Relaxed crystal structures

Ca2TiWO6 (P21/c), relaxed in r2SCAN:
{"group": "P2_1/c", "cell": {"a": 5.412, "b": 5.526, "c": 9.427, "beta": 125.08}, "sites": [["Ca", "4e", 0.2587, 0.0454, 0.7495], ["Ti", "2a", 0, 0, 0], ["W", "2d", 0.5, 0, 0.5], ["O", "4e", 0.1732, 0.0199, 0.2502], ["O", "4e", 0.246, 0.7082, 0.04], ["O", "4e", 0.3345, 0.2085, 0.0405]]}

Li2ZnW2O8 (P-1), relaxed in r2SCAN+U:
{"group": "P-1", "cell": {"a": 4.922, "b": 5.633, "c": 5.863, "alpha": 69.8, "beta": 88.18, "gamma": 64.24}, "sites": [["Li", "2i", 0.4585, 0.069, 0.2535], ["Zn", "1a", 0, 0, 0], ["W", "2i", 0.2287, 0.5349, 0.6656], ["O", "2i", 0.1778, 0.2777, 0.4549], ["O", "2i", 0.2268, 0.2398, 0.9212], ["O", "2i", 0.2641, 0.7503, 0.8098], ["O", "2i", 0.332, 0.7213, 0.3355]]}
